Relaxed structures: Al0.5Ga0.5As/GaAs0.875Sb0.125 on GaAs0.875Sb0.125(001)

Each layer is strained to the substrate's lattice, and an alloy is one quasirandom cell.

A superlattice of the two layers (Al12As45Ga36Sb3), relaxed in r2SCAN:
96
Lattice="8.0723 0 0 0 8.0723 0 0 0 33.9634" pbc="T T T"
Ga 0.002 4.048 0.69
Ga 4.036 4.038 0.672
Al 0.026 8.056 0.733
Ga 4.008 8.071 0.712
As 2.024 4.04 2.097
As 6.05 4.038 2.089
As 2.021 8.068 2.146
As 6.049 8.071 2.094
Al 2.02 2.03 3.511
Al 6.051 2.019 3.499
Al 2.024 6.042 3.517
Ga 6.048 6.052 3.5
As 4.039 2.02 4.908
As 8.069 2.021 4.905
As 4.039 6.053 4.917
As 8.07 6.052 4.908
Al 4.038 0.001 6.317
Al 8.071 0 6.309
Ga 4.041 4.037 6.317
Al 8.07 4.037 6.308
As 2.017 0.002 7.713
As 6.056 0.001 7.712
As 2.016 4.034 7.713
As 6.057 4.035 7.712
Al 2.017 2.02 9.119
Ga 6.053 2.022 9.119
Ga 2.018 6.051 9.119
Ga 6.053 6.05 9.114
As 4.038 2.023 10.518
As 8.07 2.021 10.52
As 4.04 6.051 10.519
As 8.068 6.052 10.519
Ga 4.048 0.001 11.913
Al 8.059 0 11.912
Ga 4.039 4.037 11.93
Ga 8.069 4.038 11.926
As 2.014 0.003 13.286
As 6.056 0.002 13.335
As 2.017 4.036 13.337
As 6.055 4.034 13.344
Al 2.018 1.993 14.707
Al 6.053 2.015 14.75
Al 2.019 6.082 14.698
Ga 6.053 6.055 14.744
As 0.019 1.996 16.126
As 4.015 1.997 16.124
As 0.023 6.078 16.123
As 4.013 6.076 16.119
Ga 0.087 4.04 17.489
Ga 3.944 4.041 17.484
Ga 0.003 8.071 17.578
Ga 4.032 8.068 17.571
As 2.02 4.042 18.98
Sb 6.048 4.045 18.976
As 2.022 8.068 18.988
As 6.05 8.071 18.989
Ga 2.027 2.016 20.389
Ga 2.019 6.058 20.408
Ga 6.044 1.938 20.463
Ga 6.053 6.142 20.482
As 0.014 2.005 21.803
As 4.02 2.003 21.848
As 0.015 6.07 21.849
As 4.021 6.07 21.855
Ga 0.014 0.026 23.232
Ga 0.001 4.012 23.214
Ga 4.037 4.035 23.248
Ga 4.023 0.002 23.269
As 1.999 0.021 24.642
As 6.073 0.018 24.645
As 2.001 4.019 24.643
As 6.074 4.017 24.644
Ga 1.938 6.07 25.996
Ga 6.146 6.052 26.018
Ga 2.013 2.004 26.076
Ga 6.059 2.017 26.096
As 0.015 2.003 27.499
As 4.02 1.992 27.502
As 0.02 6.071 27.494
Sb 4.027 6.063 27.507
Ga 0.077 4.035 28.871
Ga 0.004 0.005 28.95
Ga 4.037 0.084 29.037
Ga 3.937 3.932 28.958
As 1.999 0.02 30.404
As 6.077 0.024 30.413
As 1.988 4.014 30.403
Sb 6.066 4.02 30.408
Ga 1.991 2.014 31.839
Ga 2.018 6.057 31.797
Ga 6.085 1.935 31.924
Ga 6.055 6.145 31.883
As 4.016 6.075 33.245
As 0.023 1.995 33.307
As 4.019 1.999 33.251
As 0.022 6.074 33.252
